Relaxed structures from a DFT study of an N vacancy near the interface of h-BN on monolayer WSe2

They can include metastable forms and reference structures, such as a clean host or a free molecule. Learned potentials proposed many of the starting structures, and made any amorphous part.

A reaction's end (B84HN83Se32W16, charge +2), relaxed in r2SCAN+rVV10:
216
Lattice="13.1978 0 0 0 11.4296 0 0 0 16.7688" pbc="T T T"
Se 0.684 1.841 1.591
Se 3.984 1.837 1.584
Se 7.285 1.841 1.587
Se 10.584 1.842 1.595
Se 2.328 4.689 1.593
Se 5.635 4.693 1.589
Se 8.935 4.691 1.6
Se 12.23 4.695 1.607
Se 0.681 7.546 1.592
Se 3.984 7.548 1.583
Se 7.287 7.548 1.587
Se 10.587 7.548 1.595
Se 2.331 10.41 1.583
Se 5.632 10.407 1.582
Se 8.933 10.412 1.585
Se 12.23 10.409 1.587
W 5.634 0.882 3.249
W 3.983 9.455 3.247
W 7.282 9.456 3.249
W 2.337 0.884 3.25
W 8.932 0.886 3.253
W 12.235 0.883 3.255
W 0.684 3.739 3.266
W 3.984 3.739 3.253
W 7.282 3.741 3.26
W 10.583 3.741 3.271
W 2.336 6.597 3.254
W 5.635 6.599 3.251
W 8.934 6.6 3.259
W 12.235 6.599 3.268
W 0.685 9.456 3.252
W 10.582 9.459 3.252
Se 0.69 1.829 4.919
Se 3.986 1.833 4.915
Se 7.28 1.832 4.917
Se 10.582 1.827 4.921
Se 2.338 4.693 4.92
Se 5.629 4.697 4.917
Se 8.929 4.698 4.929
Se 12.233 4.692 4.943
Se 0.693 7.555 4.919
Se 3.986 7.553 4.914
Se 7.279 7.555 4.916
Se 10.581 7.559 4.92
Se 2.336 10.409 4.912
Se 5.629 10.406 4.911
Se 8.928 10.411 4.913
Se 12.231 10.406 4.915
B 9.366 0.075 8.345
N 10.775 0.381 8.327
B 0.413 0.893 8.325
B 7.001 0.892 8.347
N 1.818 1.171 8.338
N 8.424 1.169 8.328
B 11.242 1.738 8.318
N 12.652 1.999 8.323
B 2.295 2.524 8.34
B 8.871 2.515 8.308
N 10.284 2.877 8.309
N 1.334 3.624 8.342
N 7.962 3.622 8.321
B 1.831 4.981 8.347
B 8.389 4.955 8.327
N 0.878 6.072 8.326
B 10.318 6.616 8.324
N 11.707 6.866 8.307
B 1.361 7.444 8.326
N 2.768 7.7 8.346
N 9.373 7.652 8.345
B 12.193 8.267 8.311
N 0.402 8.517 8.334
N 11.247 9.338 8.32
B 11.722 10.711 8.325
N 13.132 10.973 8.337
B 2.767 0.077 8.359
N 4.18 0.35 8.355
B 4.646 1.71 8.355
N 6.066 1.986 8.353
N 3.703 2.803 8.361
B 6.52 3.342 8.356
B 13.154 3.313 8.37
B 4.175 4.159 8.378
B 10.649 4.228 8.364
N 5.596 4.432 8.391
N 3.234 5.25 8.368
B 6.066 5.783 8.369
B 12.692 5.851 8.359
N 7.519 6.052 8.352
B 3.714 6.611 8.356
N 5.136 6.875 8.359
B 7.946 7.429 8.356
B 5.596 8.241 8.361
N 7.018 8.508 8.373
B 3.24 9.063 8.363
B 9.844 9.055 8.35
N 4.656 9.328 8.358
B 0.882 9.883 8.354
B 7.483 9.876 8.377
N 2.292 10.148 8.381
N 8.902 10.137 8.382
B 5.124 10.69 8.358
N 6.543 10.962 8.366
N 12.139 4.466 8.622
H 12.136 4.466 9.668
N 2.781 0.069 11.632
N 9.38 0.068 11.615
B 4.196 0.34 11.637
B 10.793 0.336 11.631
N 0.425 0.884 11.636
N 7.024 0.885 11.618
B 1.841 1.155 11.646
B 8.436 1.154 11.625
N 4.668 1.701 11.629
N 11.266 1.7 11.633
B 6.081 1.972 11.63
N 2.311 2.518 11.644
N 8.91 2.517 11.612
B 3.727 2.789 11.643
B 10.321 2.782 11.646
N 6.554 3.334 11.617
B 7.965 3.604 11.623
N 10.797 4.15 11.642
N 4.197 4.151 11.632
B 5.611 4.423 11.632
N 8.439 4.966 11.602
B 3.258 5.24 11.647
B 9.848 5.241 11.638
N 6.082 5.784 11.618
B 7.493 6.057 11.621
N 3.725 6.6 11.632
N 10.324 6.599 11.614
B 5.139 6.873 11.633
B 11.737 6.876 11.649
N 1.368 7.415 11.635
N 7.967 7.416 11.608
B 2.784 7.689 11.64
B 9.378 7.691 11.623
N 5.61 8.233 11.624
N 12.209 8.231 11.623
B 0.427 8.505 11.638
B 7.022 8.506 11.626
N 3.253 9.049 11.629
N 9.852 9.048 11.611
B 4.667 9.322 11.634
B 11.265 9.321 11.627
N 0.896 9.864 11.625
N 7.495 9.865 11.618
B 2.311 10.137 11.636
B 8.907 10.137 11.624
N 5.138 10.682 11.627
N 11.737 10.68 11.619
B 6.551 10.953 11.63
B 13.152 10.951 11.635
B 12.681 1.967 11.663
N 13.152 3.334 11.674
B 1.375 3.605 11.671
B 12.212 4.421 11.731
N 1.84 4.967 11.652
N 12.68 5.781 11.659
B 0.904 6.057 11.664
B 2.786 0.06 14.902
B 9.384 0.061 14.896
N 4.2 0.333 14.909
N 10.799 0.333 14.906
B 0.43 0.877 14.913
B 7.028 0.878 14.903
N 1.844 1.149 14.916
N 8.442 1.15 14.904
B 4.671 1.694 14.906
B 11.269 1.694 14.908
N 6.084 1.966 14.899
N 12.683 1.966 14.908
B 2.315 2.51 14.919
B 8.913 2.51 14.908
N 3.728 2.784 14.9
N 10.327 2.784 14.894
B 6.555 3.327 14.895
B 13.156 3.326 14.907
N 1.371 3.599 14.919
N 7.97 3.599 14.904
B 4.2 4.143 14.894
B 10.798 4.144 14.893
N 5.614 4.415 14.872
N 12.213 4.415 14.876
B 1.844 4.96 14.919
B 8.441 4.96 14.905
N 3.257 5.232 14.904
N 9.856 5.232 14.892
B 6.085 5.775 14.896
B 12.685 5.776 14.906
N 0.9 6.048 14.915
N 7.499 6.048 14.901
B 3.728 6.593 14.91
B 10.327 6.593 14.905
N 5.143 6.864 14.908
N 11.742 6.865 14.909
B 1.372 7.41 14.911
B 7.969 7.409 14.9
N 2.785 7.681 14.905
N 9.384 7.681 14.896
B 5.614 8.226 14.908
B 12.213 8.226 14.912
N 0.429 8.498 14.899
N 7.028 8.498 14.89
B 3.257 9.042 14.899
B 9.855 9.042 14.894
N 4.671 9.314 14.908
N 11.27 9.314 14.907
B 0.901 9.859 14.893
B 7.499 9.859 14.885
N 2.314 10.13 14.875
N 8.913 10.13 14.867
B 5.143 10.674 14.907
B 11.742 10.675 14.91
N 6.557 10.947 14.893
N 13.156 10.947 14.9

A reaction's end (B84HN83Se32W16, charge +2), relaxed in r2SCAN+rVV10:
216
Lattice="13.1978 0 0 0 11.4296 0 0 0 16.7688" pbc="T T T"
Se 1.307 2.191 1.582
Se 4.611 2.189 1.583
Se 7.909 2.196 1.591
Se 11.208 2.194 1.591
Se 2.958 5.045 1.584
Se 6.262 5.046 1.591
Se 9.557 5.047 1.603
Se 12.852 5.046 1.591
Se 1.309 7.902 1.583
Se 4.61 7.904 1.583
Se 7.913 7.902 1.592
Se 11.203 7.904 1.591
Se 2.958 10.762 1.58
Se 6.259 10.762 1.585
Se 9.556 10.765 1.587
Se 12.854 10.762 1.584
W 2.959 1.237 3.247
W 2.96 6.951 3.248
W 1.31 9.809 3.247
W 4.607 9.81 3.247
W 6.258 1.237 3.251
W 9.559 1.239 3.255
W 12.86 1.237 3.251
W 1.31 4.093 3.251
W 4.608 4.093 3.251
W 7.907 4.096 3.265
W 11.209 4.095 3.265
W 6.258 6.954 3.253
W 9.559 6.953 3.265
W 12.859 6.953 3.253
W 7.909 9.811 3.253
W 11.207 9.812 3.252
Se 1.312 2.189 4.913
Se 4.607 2.187 4.913
Se 7.904 2.186 4.919
Se 11.213 2.183 4.919
Se 2.957 5.047 4.912
Se 6.25 5.049 4.918
Se 9.557 5.047 4.94
Se 12.864 5.05 4.918
Se 1.314 7.906 4.912
Se 4.604 7.908 4.913
Se 7.904 7.909 4.919
Se 11.213 7.911 4.919
Se 2.957 10.762 4.911
Se 6.253 10.761 4.913
Se 9.557 10.763 4.916
Se 12.86 10.761 4.913
N 7.794 3.429 8.339
B 8.002 4.761 8.34
N 7.315 5.921 8.341
N 9.203 7.513 8.349
N 4.02 0.182 8.368
N 10.621 0.19 8.358
B 0.259 0.723 8.377
B 6.844 0.72 8.375
N 1.664 0.999 8.369
N 8.266 0.996 8.361
B 4.48 1.537 8.364
B 11.109 1.531 8.354
N 5.903 1.809 8.359
N 12.506 1.82 8.357
B 8.732 2.329 8.352
B 2.137 2.354 8.366
N 3.547 2.631 8.371
N 10.136 2.651 8.357
B 6.331 3.156 8.35
B 13.003 3.161 8.355
N 1.196 3.451 8.362
B 10.726 3.897 8.368
B 4.004 3.988 8.381
N 5.428 4.263 8.36
N 12.041 4.28 8.357
B 1.672 4.808 8.377
N 3.077 5.082 8.401
H 9.794 5.108 8.391
B 5.855 5.628 8.352
B 12.543 5.635 8.357
N 0.729 5.902 8.362
B 3.538 6.444 8.378
B 10.212 6.573 8.363
N 4.957 6.72 8.363
N 11.577 6.707 8.356
B 1.201 7.268 8.362
B 7.777 7.29 8.351
N 2.607 7.534 8.364
B 5.425 8.084 8.364
B 12.053 8.104 8.358
N 0.253 8.351 8.367
N 6.849 8.352 8.367
B 3.078 8.896 8.365
B 9.688 8.914 8.355
N 4.493 9.166 8.367
N 11.093 9.166 8.358
B 0.728 9.716 8.382
B 7.319 9.718 8.382
N 2.135 9.981 8.372
N 8.737 9.977 8.366
B 4.961 10.526 8.38
B 11.573 10.533 8.373
N 6.38 10.797 8.402
N 12.978 10.799 8.399
B 2.607 11.339 8.368
B 9.213 11.336 8.36
N 8.262 4.812 11.547
B 4.019 0.186 11.648
B 10.619 0.185 11.629
N 0.249 0.731 11.633
N 6.848 0.731 11.623
B 1.664 1.003 11.646
B 8.261 1 11.623
N 4.492 1.547 11.635
N 11.09 1.547 11.607
B 5.904 1.818 11.633
B 12.506 1.818 11.628
N 2.135 2.364 11.636
N 8.734 2.363 11.587
B 3.549 2.635 11.643
B 10.148 2.632 11.599
N 6.378 3.18 11.604
N 12.976 3.18 11.611
B 7.789 3.449 11.596
B 1.195 3.452 11.636
N 4.021 3.997 11.629
N 10.62 3.996 11.555
B 5.433 4.268 11.625
B 12.037 4.268 11.602
N 1.664 4.813 11.627
B 3.079 5.086 11.64
B 9.677 5.085 11.573
N 5.906 5.629 11.604
N 12.505 5.629 11.594
B 0.725 5.902 11.629
B 7.317 5.903 11.596
N 3.549 6.446 11.632
N 10.148 6.445 11.555
B 4.962 6.719 11.632
B 11.566 6.719 11.602
N 1.193 7.262 11.629
N 7.791 7.262 11.588
B 2.607 7.535 11.644
B 9.204 7.536 11.599
N 5.434 8.079 11.625
N 12.033 8.078 11.61
B 0.252 8.351 11.636
B 6.846 8.352 11.625
N 3.078 8.895 11.64
N 9.676 8.894 11.606
B 4.49 9.168 11.644
B 11.091 9.167 11.626
N 0.721 9.711 11.637
N 7.319 9.711 11.622
B 2.135 9.984 11.649
B 8.732 9.983 11.628
N 4.963 10.528 11.638
N 11.561 10.527 11.625
B 6.375 10.799 11.639
B 12.977 10.799 11.642
N 2.606 11.344 11.642
N 9.205 11.343 11.618
N 9.681 5.08 14.844
N 4.025 0.182 14.909
N 10.624 0.182 14.895
B 0.254 0.725 14.895
B 6.852 0.726 14.889
N 1.668 0.998 14.905
N 8.267 0.998 14.89
B 4.495 1.543 14.908
B 11.095 1.543 14.896
N 5.91 1.815 14.902
N 12.509 1.815 14.9
B 2.139 2.359 14.907
B 8.738 2.359 14.889
N 3.552 2.631 14.9
N 10.151 2.631 14.879
B 6.381 3.175 14.899
B 12.98 3.175 14.902
N 1.196 3.448 14.902
N 7.795 3.448 14.884
B 4.023 3.992 14.889
B 10.623 3.992 14.871
N 5.438 4.263 14.892
N 12.037 4.263 14.883
B 1.668 4.809 14.893
B 8.267 4.809 14.874
N 3.082 5.08 14.869
B 5.909 5.624 14.895
B 12.509 5.624 14.893
N 0.725 5.897 14.898
N 7.324 5.897 14.883
B 3.553 6.44 14.894
B 10.152 6.441 14.875
N 4.967 6.712 14.896
N 11.566 6.713 14.883
B 1.196 7.258 14.905
B 7.795 7.258 14.891
N 2.611 7.529 14.909
N 9.21 7.529 14.886
B 5.438 8.074 14.902
B 12.037 8.074 14.896
N 0.253 8.346 14.896
N 6.852 8.346 14.889
B 3.082 8.89 14.914
B 9.681 8.89 14.897
N 4.496 9.163 14.908
N 11.095 9.163 14.895
B 0.725 9.707 14.893
B 7.323 9.707 14.885
N 2.138 9.978 14.906
N 8.737 9.978 14.891
B 4.967 10.523 14.898
B 11.567 10.524 14.89
N 6.381 10.795 14.868
N 12.98 10.795 14.87
B 2.611 11.339 14.911
B 9.21 11.339 14.896

A reaction's end (B84HN83Se32W16, charge +2), relaxed in r2SCAN+rVV10:
216
Lattice="13.1978 0 0 0 11.4296 0 0 0 16.7688" pbc="T T T"
Se 2.082 1.98 1.58
Se 5.384 1.978 1.585
Se 8.682 1.983 1.592
Se 11.977 1.981 1.589
Se 0.428 4.834 1.587
Se 3.737 4.835 1.582
Se 7.035 4.841 1.595
Se 10.333 4.84 1.601
Se 2.081 7.69 1.583
Se 5.389 7.693 1.592
Se 8.683 7.693 1.608
Se 11.975 7.693 1.595
Se 0.434 10.549 1.583
Se 3.736 10.549 1.581
Se 7.041 10.549 1.594
Se 10.328 10.55 1.594
W 0.436 1.026 3.248
W 3.731 1.025 3.246
W 2.085 3.883 3.248
W 3.734 6.74 3.25
W 2.086 9.597 3.246
W 7.032 1.027 3.255
W 10.332 1.028 3.257
W 5.382 3.881 3.251
W 8.682 3.884 3.262
W 11.983 3.883 3.26
W 0.434 6.739 3.252
W 7.032 6.742 3.268
W 10.333 6.742 3.272
W 5.384 9.6 3.253
W 8.685 9.6 3.269
W 11.985 9.601 3.255
Se 2.084 1.979 4.911
Se 5.375 1.977 4.913
Se 8.68 1.977 4.921
Se 11.985 1.974 4.917
Se 0.44 4.835 4.916
Se 3.733 4.834 4.912
Se 7.025 4.831 4.921
Se 10.332 4.832 4.931
Se 2.083 7.694 4.911
Se 5.373 7.698 4.918
Se 8.683 7.694 4.944
Se 11.992 7.698 4.921
Se 0.443 10.552 4.912
Se 3.729 10.552 4.912
Se 7.029 10.554 4.921
Se 10.338 10.556 4.922
B 8.983 0.037 8.342
N 10.39 0.311 8.343
B 8.509 2.473 8.345
N 9.914 2.788 8.343
B 12.755 3.278 8.349
N 0.959 3.561 8.346
N 7.607 3.598 8.338
B 3.789 4.104 8.342
B 10.425 4.093 8.323
N 5.216 4.382 8.325
N 11.791 4.387 8.317
B 1.438 4.916 8.345
B 8.032 4.936 8.324
B 5.664 5.734 8.314
B 12.295 5.728 8.309
N 0.485 6.008 8.333
N 7.121 6.015 8.312
N 4.739 6.825 8.334
N 11.278 6.775 8.309
B 5.186 8.191 8.325
B 11.788 8.176 8.321
N 13.193 8.444 8.337
N 6.618 8.464 8.329
N 4.259 9.277 8.344
N 10.856 9.271 8.324
B 0.483 9.815 8.344
N 1.896 10.088 8.348
N 8.511 10.088 8.344
B 11.338 10.652 8.332
B 2.376 0.022 8.355
N 3.795 0.3 8.363
B 0.025 0.838 8.369
B 6.621 0.849 8.379
N 1.433 1.111 8.363
N 8.041 1.124 8.36
B 4.268 1.662 8.369
B 10.873 1.668 8.358
N 5.694 1.945 8.389
N 12.274 1.933 8.381
B 1.908 2.469 8.353
N 3.324 2.747 8.352
B 6.155 3.303 8.35
N 2.848 5.193 8.356
B 9.926 6.419 8.365
B 3.314 6.552 8.359
B 0.961 7.37 8.351
B 7.503 7.377 8.363
N 2.371 7.641 8.379
B 2.841 9.003 8.357
B 9.469 9.047 8.371
B 7.085 9.835 8.351
B 4.73 10.641 8.36
N 6.153 10.915 8.374
N 12.741 10.908 8.353
N 8.978 7.593 8.625
H 8.981 7.591 9.671
N 2.375 0.043 11.628
N 8.974 0.042 11.637
B 3.788 0.315 11.637
B 10.388 0.314 11.641
N 0.018 0.859 11.623
N 6.617 0.859 11.629
B 1.433 1.131 11.632
B 8.029 1.13 11.635
N 4.261 1.675 11.626
N 10.859 1.675 11.616
B 5.672 1.946 11.633
B 12.275 1.946 11.627
N 1.904 2.492 11.622
N 8.502 2.491 11.61
B 3.318 2.764 11.63
B 9.916 2.76 11.62
N 6.146 3.308 11.617
N 12.745 3.308 11.612
B 0.963 3.58 11.625
B 7.557 3.576 11.626
N 3.79 4.125 11.62
N 10.388 4.124 11.6
B 5.202 4.395 11.63
B 11.806 4.395 11.621
N 1.433 4.941 11.615
N 8.031 4.94 11.617
B 2.848 5.213 11.627
B 9.445 5.207 11.639
N 5.676 5.757 11.626
N 12.274 5.758 11.612
B 0.494 6.03 11.625
N 3.319 6.574 11.622
N 9.916 6.575 11.644
B 4.73 6.846 11.638
B 11.338 6.847 11.649
N 0.962 7.39 11.62
B 2.377 7.663 11.631
N 5.204 8.207 11.637
N 11.803 8.206 11.638
B 0.024 8.48 11.637
N 2.847 9.023 11.627
B 4.259 9.297 11.64
N 0.49 9.839 11.628
B 1.905 10.113 11.634
N 4.732 10.656 11.634
N 11.331 10.655 11.637
B 6.143 10.93 11.647
B 12.747 10.928 11.637
B 7.084 6.025 11.652
N 7.562 7.39 11.662
B 8.974 7.664 11.734
B 6.612 8.483 11.666
N 9.445 9.021 11.675
B 10.865 9.297 11.665
N 7.088 9.839 11.653
B 8.499 10.116 11.671
B 2.378 0.037 14.91
B 8.977 0.037 14.918
N 3.792 0.31 14.905
N 10.391 0.31 14.908
B 0.021 0.853 14.888
B 6.619 0.853 14.894
N 1.435 1.124 14.896
N 8.034 1.125 14.901
B 4.264 1.67 14.896
B 10.864 1.67 14.896
N 5.678 1.942 14.873
N 12.277 1.942 14.87
B 1.907 2.485 14.903
B 8.506 2.485 14.907
N 3.321 2.758 14.903
N 9.92 2.758 14.903
B 6.149 3.301 14.899
B 12.749 3.301 14.895
N 0.964 3.574 14.899
N 7.563 3.574 14.903
B 3.791 4.119 14.905
B 10.391 4.118 14.905
N 5.206 4.39 14.909
N 11.805 4.39 14.906
B 1.435 4.935 14.9
B 8.034 4.935 14.905
N 2.848 5.207 14.889
N 9.447 5.207 14.89
B 5.676 5.751 14.912
B 12.277 5.751 14.908
N 0.493 6.024 14.9
N 7.091 6.024 14.905
B 3.32 6.568 14.889
B 9.92 6.567 14.894
N 4.734 6.839 14.9
N 11.333 6.839 14.898
B 0.965 7.385 14.896
B 7.563 7.385 14.905
N 2.378 7.656 14.873
N 8.977 7.657 14.877
B 5.205 8.2 14.913
B 11.806 8.2 14.912
N 0.022 8.473 14.909
N 6.621 8.473 14.915
B 2.849 9.016 14.902
B 9.449 9.017 14.911
N 4.264 9.289 14.909
N 10.863 9.289 14.912
B 0.493 9.834 14.91
B 7.091 9.834 14.918
N 1.907 10.105 14.913
N 8.506 10.105 14.921
B 4.734 10.65 14.909
B 11.334 10.651 14.91
N 6.148 10.922 14.901
N 12.747 10.922 14.895

A reaction's end (B84HN83Se32W16, charge +2), relaxed in r2SCAN+rVV10:
216
Lattice="13.1978 0 0 0 11.4296 0 0 0 16.7688" pbc="T T T"
Se 1.346 2.23 1.584
Se 4.649 2.229 1.584
Se 7.947 2.235 1.592
Se 11.246 2.233 1.592
Se 2.996 5.085 1.585
Se 6.3 5.085 1.592
Se 9.595 5.087 1.603
Se 12.89 5.085 1.592
Se 1.347 7.941 1.584
Se 4.649 7.943 1.584
Se 7.951 7.942 1.593
Se 11.242 7.943 1.592
Se 2.996 10.801 1.582
Se 6.297 10.802 1.586
Se 9.595 10.803 1.588
Se 12.893 10.802 1.585
W 2.998 1.276 3.248
W 2.998 6.991 3.249
W 1.348 9.848 3.248
W 4.646 9.849 3.248
W 6.296 1.276 3.252
W 9.597 1.277 3.256
W 12.898 1.276 3.252
W 1.348 4.133 3.252
W 4.646 4.132 3.252
W 7.946 4.135 3.265
W 11.246 4.134 3.266
W 6.296 6.993 3.255
W 9.598 6.992 3.266
W 12.897 6.992 3.254
W 7.946 9.85 3.254
W 11.246 9.851 3.254
Se 1.35 2.228 4.915
Se 4.645 2.226 4.914
Se 7.943 2.224 4.92
Se 11.25 2.222 4.92
Se 2.996 5.087 4.913
Se 6.288 5.088 4.919
Se 9.595 5.086 4.941
Se 12.901 5.088 4.92
Se 1.352 7.945 4.914
Se 4.643 7.947 4.914
Se 7.942 7.948 4.92
Se 11.251 7.95 4.92
Se 2.995 10.801 4.912
Se 6.291 10.801 4.914
Se 9.595 10.801 4.918
Se 12.899 10.8 4.914
N 7.782 3.417 8.343
B 7.99 4.75 8.348
N 7.302 5.909 8.347
N 9.19 7.501 8.349
N 4.008 0.17 8.37
N 10.609 0.178 8.36
B 0.246 0.711 8.377
B 6.831 0.708 8.376
N 1.651 0.987 8.369
N 8.253 0.984 8.361
B 4.468 1.525 8.365
B 11.097 1.518 8.354
N 5.89 1.797 8.36
N 12.494 1.808 8.358
B 2.124 2.342 8.367
B 8.719 2.317 8.352
N 3.534 2.619 8.371
N 10.123 2.638 8.356
B 6.318 3.144 8.351
B 12.991 3.148 8.355
N 1.183 3.439 8.364
B 10.716 3.883 8.365
B 3.991 3.976 8.38
N 5.415 4.251 8.359
N 12.029 4.268 8.352
B 1.659 4.796 8.379
N 3.064 5.07 8.402
H 9.779 5.099 8.39
B 5.842 5.616 8.354
B 12.53 5.623 8.355
N 0.716 5.89 8.364
B 3.525 6.432 8.379
B 10.199 6.559 8.361
N 4.944 6.708 8.363
N 11.563 6.695 8.354
B 1.188 7.256 8.363
B 7.765 7.279 8.353
N 2.594 7.522 8.366
B 5.412 8.071 8.365
B 12.04 8.091 8.357
N 0.24 8.339 8.366
N 6.836 8.34 8.368
B 3.065 8.884 8.366
B 9.675 8.901 8.355
N 4.48 9.155 8.37
N 11.08 9.154 8.36
B 0.715 9.703 8.381
B 7.306 9.706 8.381
N 2.123 9.969 8.37
N 8.725 9.965 8.363
B 4.949 10.514 8.383
B 11.56 10.52 8.375
N 6.367 10.785 8.403
N 12.965 10.787 8.4
B 2.594 11.327 8.368
B 9.2 11.324 8.359
N 8.249 4.798 11.547
B 4.006 0.172 11.648
B 10.606 0.171 11.629
N 0.236 0.717 11.633
N 6.835 0.717 11.623
B 1.651 0.989 11.647
B 8.247 0.986 11.624
N 4.479 1.533 11.636
N 11.077 1.533 11.607
B 5.891 1.804 11.633
B 12.493 1.804 11.629
N 2.122 2.35 11.637
N 8.72 2.349 11.587
B 3.536 2.621 11.644
B 10.135 2.618 11.599
N 6.364 3.166 11.605
N 12.963 3.166 11.611
B 1.181 3.438 11.636
B 7.776 3.435 11.597
N 4.008 3.983 11.63
N 10.606 3.982 11.556
B 5.419 4.254 11.625
B 12.024 4.254 11.602
N 1.651 4.799 11.627
B 3.065 5.072 11.641
B 9.664 5.071 11.573
N 5.893 5.615 11.605
N 12.492 5.615 11.594
B 0.711 5.888 11.629
B 7.303 5.889 11.597
N 3.536 6.432 11.633
N 10.135 6.431 11.556
B 4.948 6.705 11.633
B 11.552 6.705 11.602
N 1.179 7.248 11.629
N 7.778 7.248 11.588
B 2.594 7.521 11.644
B 9.191 7.522 11.599
N 5.421 8.065 11.626
N 12.02 8.064 11.61
B 0.238 8.338 11.637
B 6.832 8.338 11.626
N 3.064 8.881 11.641
N 9.663 8.88 11.606
B 4.477 9.154 11.645
B 11.078 9.153 11.626
N 0.707 9.697 11.637
N 7.306 9.697 11.622
B 2.122 9.97 11.649
B 8.719 9.969 11.628
N 4.949 10.514 11.638
N 11.548 10.513 11.626
B 6.362 10.785 11.64
B 12.964 10.785 11.642
N 2.593 11.33 11.643
N 9.191 11.329 11.618
N 9.666 5.066 14.844
N 4.011 0.168 14.908
N 10.609 0.168 14.894
B 0.24 0.711 14.896
B 6.838 0.711 14.89
N 1.653 0.983 14.907
N 8.252 0.984 14.891
B 4.481 1.528 14.908
B 11.081 1.528 14.896
N 5.896 1.8 14.902
N 12.495 1.8 14.9
B 2.124 2.345 14.908
B 8.723 2.345 14.89
N 3.538 2.617 14.901
N 10.137 2.617 14.88
B 6.366 3.161 14.9
B 12.966 3.161 14.902
N 1.182 3.434 14.901
N 7.781 3.434 14.883
B 4.009 3.978 14.891
B 10.608 3.978 14.873
N 5.424 4.249 14.895
N 12.022 4.249 14.886
B 1.654 4.794 14.892
B 8.252 4.794 14.873
N 3.067 5.066 14.869
B 5.895 5.61 14.896
B 12.495 5.61 14.894
N 0.711 5.883 14.897
N 7.31 5.883 14.882
B 3.538 6.426 14.895
B 10.138 6.426 14.875
N 4.953 6.698 14.898
N 11.552 6.698 14.885
B 1.182 7.243 14.906
B 7.781 7.244 14.891
N 2.596 7.515 14.909
N 9.195 7.515 14.887
B 5.423 8.06 14.903
B 12.023 8.06 14.897
N 0.238 8.332 14.897
N 6.837 8.332 14.891
B 3.067 8.876 14.915
B 9.666 8.876 14.898
N 4.481 9.149 14.907
N 11.08 9.149 14.895
B 0.71 9.693 14.895
B 7.309 9.693 14.887
N 2.124 9.964 14.909
N 8.723 9.964 14.894
B 4.953 10.509 14.897
B 11.553 10.509 14.889
N 6.367 10.781 14.868
N 12.966 10.781 14.87
B 2.596 11.325 14.912
B 9.195 11.325 14.898
